Relaxed crystal structures

Na2PtCuH6 (Fm-3m), relaxed in r2SCAN:
{"group": "Fm-3m", "cell": {"a": 7.125}, "sites": [["Pt", "4a", 0, 0, 0], ["Cu", "4b", 0.5, 0.5, 0.5], ["Na", "8c", 0.25, 0.25, 0.25], ["H", "24e", 0.2431, 0, 0]]}

NaCaPtH6 (F-43m), relaxed in r2SCAN:
{"group": "F-43m", "cell": {"a": 7.196}, "sites": [["Pt", "4a", 0, 0, 0], ["Na", "4c", 0.25, 0.25, 0.25], ["Ca", "4d", 0.75, 0.75, 0.75], ["H", "24f", 0.2352, 0, 0]]}

NaSrPt2H6 (P4/mmm), relaxed in r2SCAN:
{"group": "P4/mmm", "cell": {"a": 3.741, "c": 7.368}, "sites": [["Sr", "1a", 0, 0, 0], ["Na", "1b", 0, 0, 0.5], ["Pt", "2h", 0.5, 0.5, 0.256], ["H", "1c", 0.5, 0.5, 0], ["H", "1d", 0.5, 0.5, 0.5], ["H", "4i", 0, 0.5, 0.2582]]}

NaPtH2 (P4/mmm), relaxed in r2SCAN:
{"group": "P4/mmm", "cell": {"a": 3.507, "c": 3.618}, "sites": [["Pt", "1a", 0, 0, 0], ["Na", "1d", 0.5, 0.5, 0.5], ["H", "2f", 0, 0.5, 0]]}

Na2PtH5 (P4/mmm), relaxed in r2SCAN:
{"group": "P4/mmm", "cell": {"a": 5.087, "c": 3.628}, "sites": [["Pt", "1a", 0, 0, 0], ["Na", "2e", 0, 0.5, 0.5], ["H", "1b", 0, 0, 0.5], ["H", "4j", 0.2297, 0.2297, 0]]}

Na3Pt2H9 (P-3m1), relaxed in r2SCAN:
{"group": "P-3m1", "cell": {"a": 5.041, "c": 6.363}, "sites": [["Na", "1a", 0, 0, 0], ["Na", "2d", "1/3", "2/3", 0.6518], ["Pt", "2d", "1/3", "2/3", 0.1681], ["H", "3e", 0.5, 0, 0], ["H", "6i", 0.1755, 0.8245, 0.3104]]}

Na2PtH4 (I4/mmm), relaxed in r2SCAN:
{"group": "I4/mmm", "cell": {"a": 3.742, "c": 11.226}, "sites": [["Pt", "2a", 0, 0, 0], ["Na", "4e", 0, 0, 0.3641], ["H", "4c", 0, 0.5, 0], ["H", "4e", 0, 0, 0.1495]]}

Na2PtH2 (I4/mmm), relaxed in PBEsol:
{"group": "I4/mmm", "cell": {"a": 3.564, "c": 11.044}, "sites": [["Pt", "2a", 0, 0, 0], ["Na", "4e", 0, 0, 0.3642], ["H", "4e", 0, 0, 0.1505]]}

Na2PtH3 (Immm), relaxed in PBEsol:
{"group": "Immm", "cell": {"a": 3.628, "b": 3.793, "c": 10.959}, "sites": [["Pt", "2a", 0, 0, 0], ["Na", "4i", 0, 0, 0.3641], ["H", "4i", 0, 0, 0.1518], ["H", "2b", 0, 0.5, 0.5]]}

Na2PtH3 (Immm), relaxed in r2SCAN:
{"group": "Immm", "cell": {"a": 3.626, "b": 3.815, "c": 10.937}, "sites": [["Na", "4i", 0, 0, 0.3641], ["Pt", "2a", 0, 0, 0], ["H", "2b", 0, 0.5, 0.5], ["H", "4i", 0, 0, 0.1519]]}

Na2SrPt3H9 (P-3m1), relaxed in r2SCAN:
{"group": "P-3m1", "cell": {"a": 5.206, "c": 6.398}, "sites": [["Sr", "1a", 0, 0, 0], ["Na", "2d", "1/3", "2/3", 0.6549], ["Pt", "2d", "1/3", "2/3", 0.1699], ["Pt", "1b", 0, 0, 0.5], ["H", "3e", 0.5, 0, 0], ["H", "6i", 0.1671, 0.8329, 0.3375]]}

Na3PtH3Cl (Pmmm), relaxed in r2SCAN:
{"group": "Pmmm", "cell": {"a": 3.645, "b": 3.964, "c": 8.368}, "sites": [["Pt", "1a", 0, 0, 0], ["H", "1b", 0.5, 0, 0], ["H", "2q", 0, 0, 0.1991], ["Na", "2t", 0.5, 0.5, 0.1715], ["Na", "1c", 0, 0, 0.5], ["Cl", "1h", 0.5, 0.5, 0.5]]}

Na2PtH3 (P42/mmc), relaxed in PBEsol:
{"group": "P4_2/mmc", "cell": {"a": 3.677, "c": 10.998}, "sites": [["Pt", "2c", 0, 0.5, 0], ["H", "2a", 0, 0, 0], ["H", "4i", 0, 0.5, 0.1513], ["Na", "4i", 0, 0.5, 0.3633]]}

Na5Pt2H6Cl (I-4m2), relaxed in PBEsol:
{"group": "I-4m2", "cell": {"a": 3.726, "c": 27.89}, "sites": [["Na", "2a", 0, 0, 0], ["Cl", "2b", 0, 0, 0.5], ["Pt", "4e", 0, 0, 0.1516], ["H", "4e", 0, 0, 0.0918], ["H", "4e", 0, 0, 0.2113], ["H", "4f", 0, 0.5, 0.1517], ["Na", "4e", 0, 0, 0.4006], ["Na", "4e", 0, 0, 0.2945]]}

Na3PtH4 (Pmmm), relaxed in PBEsol:
{"group": "Pmmm", "cell": {"a": 3.608, "b": 3.691, "c": 7.851}, "sites": [["Pt", "1a", 0, 0, 0], ["H", "1b", 0.5, 0, 0], ["H", "2q", 0, 0, 0.2119], ["Na", "2t", 0.5, 0.5, 0.1944], ["Na", "1c", 0, 0, 0.5], ["H", "1h", 0.5, 0.5, 0.5]]}

Na2PdPtH6 (Fm-3m), relaxed in r2SCAN:
{"group": "Fm-3m", "cell": {"a": 7.204}, "sites": [["Pt", "4a", 0, 0, 0], ["Pd", "4b", 0.5, 0.5, 0.5], ["Na", "8c", 0.25, 0.25, 0.25], ["H", "24e", 0.2402, 0, 0]]}
